Relaxed structures: amorphous As8Te60S32

A learned potential made each cell by melting and quenching, and DFT then relaxed it at 0 K.

A cell of the glass, with its volume free (8 As, 32 S and 60 Te atoms), relaxed in r2SCAN+rVV10:
100
Lattice="14.8501 0 0 0 14.8501 0 0 0 14.8501" pbc="T T T"
S 0.54 6.583 0.123
S 8.887 4.597 0.278
Te 8.779 10.65 0.354
Te 2.053 4.833 0.66
S 2.862 9.692 0.863
Te 6.126 13.866 1.033
Te 3.413 14.585 1.059
S 0.22 12.598 1.27
Te 13.287 6.424 1.43
Te 6.082 10.884 1.397
Te 11.632 1.537 1.485
Te 6.373 7.846 1.634
Te 12.972 9.203 1.56
Te 12.637 12.603 2.008
Te 5.824 3.565 2.258
Te 10.127 4.34 2.427
Te 9.51 12.875 2.543
S 1.063 11.422 2.676
Te 9.274 0.793 2.875
Te 3.734 1.769 3.116
Te 14.672 3.808 3.14
Te 2.747 8.331 3.056
S 8.059 7.89 3.361
Te 0.519 1.099 3.775
S 6.409 14.252 3.918
Te 7.905 5.357 3.961
Te 10.865 9.847 4.274
Te 2.321 12.883 4.261
Te 4.944 9.33 4.557
Te 12.357 3.883 4.747
S 6.97 2.948 4.816
Te 12.909 0.306 5.031
Te 12.358 6.703 5.033
Te 7.415 12.038 5.006
S 2.08 6.735 5.278
Te 0.243 9.145 5.32
Te 4.617 0.086 5.425
Te 13.074 11.201 5.395
Te 5.77 6.441 5.944
Te 9.925 14.221 6.006
S 10.288 6.517 6.219
Te 9.207 10.227 6.524
Te 1.859 1.97 6.696
S 3.443 6.859 6.762
Te 1.089 12.373 6.79
Te 6.007 3.792 6.875
Te 4.27 10.084 7.071
Te 5.792 12.588 7.28
Te 13.016 1.843 7.378
Te 9.68 1.656 7.559
Te 14.057 7.951 7.673
Te 6.895 0.764 8.008
Te 10.345 12.451 8.213
As 10.802 6.164 8.415
Te 1.246 14.652 8.566
Te 1.269 5.063 8.666
S 8.586 6.166 8.712
S 2.651 3.092 8.791
S 13.557 0.112 8.909
S 4.138 14.755 8.87
Te 0.663 9.909 9.156
Te 11.419 8.613 9.362
S 5.755 7.873 9.528
S 14.088 4.166 9.6
As 3.519 7.967 9.936
As 8.362 4.289 10.008
S 6.131 4.427 10.165
Te 10.444 14.678 10.158
Te 7.523 0.278 10.714
Te 0.314 12.543 10.711
Te 8.135 11.191 10.896
Te 4.484 0.616 11.103
S 3.462 9.934 11.145
S 0.189 8.48 11.195
As 5.947 6.456 11.302
Te 9.268 8.745 11.266
S 3.709 6.333 11.529
As 14.196 4.279 11.871
S 8.817 5.289 12.026
S 10.836 5.342 11.974
S 12.863 2.457 12.069
As 5.069 13.04 12.053
S 1.39 3.286 12.25
Te 10.002 12.779 12.29
Te 12.885 11.056 12.493
Te 1.183 14.373 12.669
S 9.724 2.136 12.827
Te 5.145 9.629 12.826
S 0.14 9.711 12.771
As 11.369 3.524 13.436
S 6.626 13.869 13.448
S 6.396 2.798 13.463
Te 2.965 12.511 13.655
Te 11.425 9.208 14.054
S 1.087 2.976 14.243
Te 8.141 8.023 14.318
S 3.732 8.369 14.398
As 8.345 2.453 14.67
S 5.298 4.026 14.678
Te 12.159 14.24 14.681

A cell of the glass, with its volume free (8 As, 32 S and 60 Te atoms), relaxed in r2SCAN+rVV10:
100
Lattice="14.7587 0 0 0 14.7587 0 0 0 14.7587" pbc="T T T"
Te 9.109 12.641 0.348
Te 6.433 13.778 0.422
Te 5.216 10.101 0.531
Te 3.235 0.097 0.693
Te 11.291 9.72 0.903
S 14.256 12.879 0.947
Te 4.827 7.462 1.314
Te 1.012 8.464 1.323
Te 13.805 5.967 1.414
S 8.144 9.894 1.589
S 12.39 3.887 1.804
Te 7.203 1.519 2.164
S 2.065 3.578 2.317
As 12.626 12.633 2.564
Te 9.142 6.419 2.708
S 2.992 7.714 2.775
S 12.748 10.4 2.842
Te 3.789 11.637 2.752
S 5.162 4.593 2.908
S 0.631 2.302 3.017
Te 6.184 12.891 3.266
As 8.596 8.919 3.502
As 13.639 3.746 3.647
S 8.113 2.967 3.994
As 3.416 3.85 4.177
S 6.352 9.229 4.236
S 13.985 13.287 4.233
S 3.986 1.658 4.302
Te 9.589 14.2 4.396
As 6.794 4.738 4.547
S 12.29 2.115 4.561
Te 14.214 7.905 4.743
Te 10.989 6.127 4.892
Te 2.377 13.324 4.934
Te 8.837 11.787 5.323
S 1.315 6.461 5.429
Te 1.039 10.767 5.379
Te 5.313 7.576 5.533
As 5.31 1.758 6.156
S 5.535 4.049 6.36
S 0.559 4.87 6.372
Te 11.39 10.932 6.419
Te 4.729 13.226 6.363
Te 12.742 13.3 6.445
S 12.78 2.25 6.522
S 9.581 5.108 6.615
Te 9.04 1.046 6.692
S 14.447 1.014 6.716
S 8.577 8.825 6.929
Te 2.907 9.615 6.951
Te 12.682 7.485 7.194
S 3.798 1.888 7.871
Te 6.642 8.162 8.066
Te 8.069 13.78 8.259
Te 9.81 6.656 8.51
Te 0.771 2.206 8.687
Te 14.474 5.905 8.718
Te 3.57 14.232 8.701
Te 2.856 5.768 9.179
Te 0.666 12.846 9.181
Te 6.939 2.33 9.308
Te 2.783 11.115 9.42
Te 7.029 10.736 9.454
Te 10.873 11.242 9.721
Te 12.223 14.257 9.727
S 11.083 5.063 9.885
Te 13.734 10.547 9.932
Te 9.437 1.062 9.991
Te 13.253 2.074 10.341
Te 6.983 4.853 10.379
Te 3.704 7.891 10.622
S 14.152 7.116 10.998
Te 2.045 3.83 11.068
S 10.19 7.988 11.37
S 6.263 10.773 11.715
Te 4.496 1.763 11.831
S 10.415 2.738 11.91
As 10.075 5.712 11.904
As 13.529 5.192 11.996
S 10.311 11.387 12.044
Te 4.519 12.45 12.167
Te 0.606 0.868 12.255
S 5.426 4.96 12.304
Te 6.553 14.589 12.277
Te 6.17 7.233 12.577
Te 14.13 11.239 12.587
Te 10.187 13.877 12.887
S 11.807 5.67 13.384
Te 9.166 9.002 13.375
S 2.143 13.939 13.519
Te 2.027 7.704 13.565
Te 2.827 10.406 13.625
Te 13.389 8.954 13.963
Te 10.327 1.872 14.116
Te 0.474 4.852 14.064
S 14.107 1.241 14.313
Te 3.832 2.581 14.408
Te 8.296 6.473 14.42
Te 7.787 2.942 14.64
S 13.15 14.207 14.55

A cell of the glass, with its volume free (8 As, 32 S and 60 Te atoms), relaxed in r2SCAN+rVV10:
100
Lattice="14.677 0 0 0 14.677 0 0 0 14.677" pbc="T T T"
Te 3.86 11.394 0.044
S 10.043 10.939 0.288
Te 1.705 7.445 0.441
Te 5.811 7.689 0.524
Te 6.616 0.602 0.62
S 0.301 4.261 0.762
Te 13.714 10.467 1.054
S 0.336 12.534 1.166
Te 6.876 4.682 1.328
S 11.439 5.011 1.362
S 0.087 0.997 1.547
Te 6.22 11.655 1.48
As 13.289 13.941 1.618
Te 2.968 0.079 2.092
Te 8.256 2.318 2.073
S 9.874 7.842 2.13
S 10.051 14.187 2.122
Te 3.71 8.496 2.256
Te 4.468 3.962 2.374
Te 14.166 7.777 2.367
Te 13.674 4.906 2.798
Te 9.276 11.844 2.844
As 9.989 5.668 2.914
Te 5.522 14.179 3.018
Te 8.095 8.911 3.389
S 1.733 10.268 3.758
Te 12.508 11.289 3.959
S 1.302 4.99 4.176
S 5.181 9.674 4.546
Te 1.763 14.002 4.486
Te 1.42 2.602 4.59
Te 4.674 5.804 4.616
S 13.038 0.355 4.651
S 7.131 5.559 4.713
As 3.532 11.43 4.713
S 10.39 2.373 4.838
S 11.351 5.915 4.767
Te 11.968 8.356 4.818
S 8.069 12.936 4.771
As 10.886 0.109 4.956
S 8.41 2.333 5.298
Te 0.075 10.769 5.47
Te 9.373 9.135 6.104
Te 13.785 2.359 6.195
Te 4.801 8.239 6.497
As 14.344 5.929 6.568
S 1.573 7.174 6.593
Te 3.284 0.385 6.653
S 2.919 11.199 6.81
Te 8.088 5.803 6.913
As 8.743 12.923 7.005
Te 4.274 3.912 7.154
Te 5.021 12.799 7.235
S 10.553 14.379 7.184
Te 8.252 3.047 7.601
S 7.139 14.339 7.597
S 0.36 4.117 7.719
S 14.325 13.309 7.682
As 0.621 8.616 8.056
Te 6.808 9.679 8.061
S 13.505 7.291 8.289
Te 12.575 11.782 8.331
S 10.626 9.094 8.631
Te 11.251 3.317 8.776
Te 4.807 5.997 8.908
Te 10.545 5.986 9.116
Te 14.19 0.58 9.162
Te 4.455 1.86 9.179
S 13.841 10.55 9.98
Te 13.693 4.026 10.139
S 1.597 8.169 10.129
Te 8.987 9.926 10.102
Te 2.298 5.907 10.277
Te 3.221 10.785 10.484
S 8.716 1.631 10.586
Te 4.671 13.081 10.558
Te 8.247 6.135 10.675
Te 2.23 2.204 10.751
Te 5.283 8.913 10.797
Te 9.87 12.557 10.883
Te 0.632 14.022 11.476
Te 10.837 1.02 11.672
S 12.152 7.755 11.891
Te 6.872 0.982 11.996
Te 13.538 11.895 12.008
Te 5.909 3.655 12.224
S 7.844 12.435 12.199
S 12.593 4.235 12.472
Te 4.207 7.193 12.947
Te 13.719 6.314 13.052
Te 3.51 3.015 13.249
S 10.653 8.078 13.222
Te 9.224 6.09 13.268
Te 3.981 13.765 13.289
Te 0.625 9.675 13.504
Te 8.052 10.525 13.858
Te 9.967 2.074 14.167
S 12.378 13.968 14.179
Te 13.941 2.399 14.336
As 10.077 14.098 14.565

A cell of the glass, with its volume free (8 As, 32 S and 60 Te atoms), relaxed in r2SCAN+rVV10:
100
Lattice="14.7677 0 0 0 14.7677 0 0 0 14.7677" pbc="T T T"
S 5.516 3.883 0.157
Te 13.206 5.457 0.188
Te 13.98 8.485 0.25
Te 9.969 11.923 0.367
Te 10.329 1.768 0.547
Te 10.093 7.961 0.715
Te 0.61 0.174 1.184
Te 6.513 0.64 1.232
S 2.421 3.206 1.19
Te 2.566 5.595 1.276
Te 2.385 10.913 1.503
Te 6.303 12.292 1.483
Te 14.762 12.305 1.642
S 11.533 10.848 1.919
S 8.85 0.456 1.956
Te 5.617 9.46 1.998
Te 10.983 3.928 2.204
Te 14.603 7.271 2.778
Te 13.11 2.366 3.287
Te 8.31 7.576 3.431
Te 4.037 5.471 3.789
S 10.722 6.988 3.808
S 7.654 3.235 3.86
As 10.377 10.589 3.918
Te 11.438 14.363 3.855
Te 5.501 1.874 4.036
S 2.99 0.6 4.217
S 4.67 9.938 4.177
Te 2.919 13.028 4.22
S 9.598 12.628 4.282
Te 0.354 9.357 4.491
Te 5.631 12.241 4.558
Te 1.484 4.643 4.705
S 6.4 0.004 5.174
S 12.056 11.018 5.425
Te 14.126 0.158 5.554
Te 9.86 0.998 5.665
As 7.994 4.509 5.729
S 13.108 5.862 5.744
S 13.062 9.294 5.803
Te 13.277 3.461 5.891
S 10.268 4.239 5.999
As 10.884 6.436 6.008
Te 7.465 7.863 6.073
S 5.121 5.3 6.238
S 7.99 10.253 6.36
Te 0.767 12.304 6.867
Te 5.062 3.02 7.073
Te 1.573 0.817 7.257
S 7.579 3.013 7.357
Te 3.11 6.764 7.361
Te 1.983 3.632 7.529
S 2.447 10.551 7.525
As 6.432 10.832 7.938
Te 4.949 14.159 7.923
S 7.091 13.026 8.046
Te 10.435 14.487 7.987
Te 0.813 8.328 8.507
S 11.797 6.806 8.986
Te 12.149 1.592 9.063
Te 4.96 7.879 9.072
Te 13.544 12.253 9.07
S 12.576 10.112 9.163
Te 9.993 10.594 9.17
S 0.269 6.224 9.64
Te 14.674 0.644 9.665
As 3.174 10.789 9.73
Te 9.789 7.818 9.812
S 7.466 10.108 9.791
Te 2.487 2.766 10.341
Te 6.736 1.101 10.431
Te 8.149 4.971 10.381
S 2.153 12.653 10.397
S 1.622 9.296 10.567
Te 5.081 3.543 10.735
Te 4.267 13.987 10.67
S 12.912 4.195 10.807
As 13.121 6.459 10.837
S 10.39 12.175 11.066
Te 4.465 6.641 11.51
Te 9.886 3.234 11.573
Te 12.751 9.52 12.304
Te 8.234 12.445 12.288
S 13.708 0.533 12.383
As 14.446 3.495 12.451
Te 14.058 11.789 12.534
Te 7.395 6.62 12.571
Te 8.001 1.603 12.857
S 0.223 5.562 13.22
Te 4.877 9.615 13.153
Te 1.418 0.338 13.342
Te 12.153 13.684 13.342
Te 5.258 12.315 13.557
Te 8.707 9.854 13.74
Te 9.839 5.741 13.919
As 3.633 2.91 13.969
Te 1.946 9.253 14.057
S 4.011 0.752 14.177
S 13.147 3.051 14.232
S 4.74 5.728 14.673

A cell of the glass, with its volume free (8 As, 32 S and 60 Te atoms), relaxed in r2SCAN+rVV10:
100
Lattice="14.7442 0 0 0 14.7442 0 0 0 14.7442" pbc="T T T"
As 12.414 0.058 -0.001
S 12.584 2.329 0.102
S 7.34 0.778 0.166
S 10.706 7.769 0.399
Te 1.913 3.083 0.797
Te 2.748 0.145 1.172
Te 6.745 2.938 1.18
S 13.726 6.519 1.226
S 12.765 12.322 1.939
S 13.481 14.236 1.99
As 9.44 8.652 2.054
Te 5.041 12.386 2.096
S 6.94 10.825 2.231
Te 13.532 3.031 2.346
Te 10.342 12.416 2.272
As 6.597 6.828 2.377
Te 4.245 2.026 2.45
Te 2.8 7.084 2.554
Te 0.773 10.448 2.626
S 8.777 6.737 3.066
S 2.891 9.438 3.113
Te 9.741 1.489 3.238
S 5.874 4.947 3.249
Te 6.552 14.452 3.231
Te 11.055 3.891 3.325
Te 14.696 6.975 3.661
Te 11.239 9.387 3.89
S 7.06 9.873 4.047
S 5.795 8.278 4.081
S 2.693 13.044 4.774
Te 14.564 4.346 4.914
Te 12.034 7.051 5.007
Te 10.138 12.621 5.002
S 0.753 0.817 5.222
Te 7.263 2.825 5.249
Te 11.389 0.372 5.284
S 14.163 12.176 5.428
S 6.041 13.742 5.475
As 4.012 0.061 5.577
Te 2.667 4.007 5.564
Te 2.953 6.84 6.225
S 0.677 7.475 6.204
As 1.108 13.515 6.294
S 14.382 1.899 6.535
Te 8.916 5.892 6.5
Te 5.346 4.081 7.015
S 8.094 9.377 7.061
Te 8.022 1.027 7.21
S 13.422 11.663 7.262
S 9.558 8.083 7.52
Te 2.304 10.485 7.539
Te 10.362 2.347 7.706
Te 4.965 10.883 7.739
S 3.637 14.567 7.704
Te 5.97 8.265 7.889
Te 12.38 13.779 8.018
Te 1.049 2.712 8.524
S 3.463 6.842 8.534
Te 12.859 5.231 8.634
Te 9.681 12.677 8.816
Te 4.557 2.228 9.006
Te 9.047 4.602 8.99
Te 0.179 6.992 9.503
S 7.42 11.571 9.685
Te 11.05 10.547 9.905
Te 1.112 13.604 9.905
Te 13.373 2.631 9.977
Te 2.14 9.448 10.211
As 6.325 13.41 10.326
Te 11.19 6.465 10.64
S 7.75 7.828 10.646
S 4.347 12.295 10.837
Te 5.858 3.889 10.991
Te 1.898 4.951 11.221
Te 0.259 11.257 11.156
Te 13.098 14.397 11.19
As 5.97 8.995 11.377
Te 2.48 0.868 11.488
S 7.399 2.123 11.565
Te 10.673 3.164 11.83
Te 13.461 7.96 11.769
Te 10.409 0.432 12.021
S 4.826 7.163 12.204
S 10.367 10.737 12.252
S 7.258 13.578 12.384
Te 14.468 4.054 12.633
Te 9.153 7.729 12.735
Te 3.583 13.379 12.867
As 6.159 0.727 12.964
Te 3.85 3.42 13.079
Te 2.962 8.334 13.315
S 14.216 14.426 13.431
S 11.754 11.325 13.621
Te 7.831 5.486 13.82
Te 6.929 9.664 13.79
Te 4.325 10.593 14.317
Te 10.077 4.008 14.48
Te 0.796 10.612 14.578
Te 0.88 5.811 14.699
Te 12.814 9.272 14.684

A cell of the glass, with its volume free (8 As, 32 S and 60 Te atoms), relaxed in r2SCAN+rVV10:
100
Lattice="14.7737 0 0 0 14.7737 0 0 0 14.7737" pbc="T T T"
Te 0.157 13.704 0.017
Te 1.504 7.125 0.408
Te 4.264 12.081 0.435
S 5.24 8.125 0.485
Te 12.039 2.295 0.655
S 2.62 3.089 0.696
Te 10.089 6.378 0.768
Te 3.895 14.731 0.789
Te 8.895 9.756 0.989
S 11.826 14.488 0.977
Te 8.147 12.468 1.135
Te 4.339 6.193 1.695
S 5.89 0.392 2.141
Te 2.473 10.691 2.222
Te 7.111 4.169 2.382
Te 10.298 13.571 2.532
Te 11.717 9.841 2.673
Te 14.455 4.795 2.761
Te 8.893 2.091 3.078
S 14.486 0.682 3.229
Te 11.454 3.202 3.218
Te 2.334 3.769 3.193
Te 11.025 7.159 3.242
Te 5.755 10.336 3.377
Te 14.093 12.994 3.448
S 13.852 10.02 3.861
S 2.014 8.356 3.967
Te 4.143 7.45 4.216
Te 2.125 12.511 4.22
Te 8.179 9.561 4.263
Te 5.285 0.749 4.423
Te 5.344 3.591 4.435
Te 14.725 6.585 4.903
As 14.344 1.698 5.199
Te 4.959 12.029 5.368
S 7.766 6.379 6.011
S 1.137 0.294 6.113
Te 12.026 0.636 6.065
Te 2.227 4.788 6.131
S 11.088 8.269 6.283
Te 12.673 12.644 6.31
S 8.653 13.178 6.309
S 13.218 5.285 6.376
Te 13.445 9.458 6.436
Te 8.391 2.34 6.567
Te 9.487 4.83 6.832
Te 8.78 10.893 7.145
As 5.966 5.845 7.234
S 1.09 10.12 7.303
S 7.179 14.131 7.328
Te 3.686 2.642 7.443
S 5.179 7.982 7.361
S 1.817 8.302 7.631
S 1.79 1.134 7.846
Te 14.695 4.093 7.91
As 11.457 7.268 8.267
Te 3.584 13.462 8.355
S 7.32 2.292 8.792
Te 4.866 11.076 8.906
Te 11.93 3.648 8.965
S 13.15 8.66 8.999
Te 12.169 12.432 9.149
Te 12.107 0.772 9.202
As 8.17 0.192 9.294
S 9.561 8.152 9.311
Te 1.144 12.499 9.353
S 3.054 5.986 9.521
S 6.434 5.983 9.492
Te 0.817 7.167 9.601
As 4.743 7.534 9.572
Te 9.498 11.921 9.684
As 9.35 6.341 10.639
S 6.462 14.45 10.724
Te 0.503 14.506 11.127
Te 5.256 3.229 11.202
As 1.89 2.877 11.401
S 11.514 6.641 11.374
Te 1.077 9.378 11.582
Te 4.358 11.343 11.634
Te 12.152 4.376 11.868
Te 11.724 0.62 12.099
Te 9.347 2.055 12.074
S 3.691 1.805 12.307
S 8.086 7.315 12.303
Te 13.002 11.046 12.329
S 6.619 11.14 12.374
S 2.122 4.934 12.471
Te 7.592 13.488 12.648
S 0.35 2.286 12.936
Te 5.127 5.367 12.947
S 1.806 13.664 13.021
Te 9.765 9.885 13.077
S 10.895 12.012 13.1
S 7.551 5.616 13.33
Te 14.226 7.728 13.317
Te 3.32 8.693 13.643
Te 8.015 1.28 14.244
As 1.03 4.101 14.299
Te 12.496 5.309 14.68
Te 14.476 10.999 14.685
